Relaxed crystal structures

Ni4Pd5Au3 (P4/mmm), relaxed in r2SCAN:
{"group": "P4/mmm", "cell": {"a": 2.787, "c": 21.872}, "sites": [["Au", "1a", 0, 0, 0], ["Pd", "2h", 0.5, 0.5, 0.0952], ["Ni", "2g", 0, 0, 0.172], ["Ni", "2h", 0.5, 0.5, 0.234], ["Pd", "2g", 0, 0, 0.3107], ["Au", "2h", 0.5, 0.5, 0.406], ["Pd", "1b", 0, 0, 0.5]]}
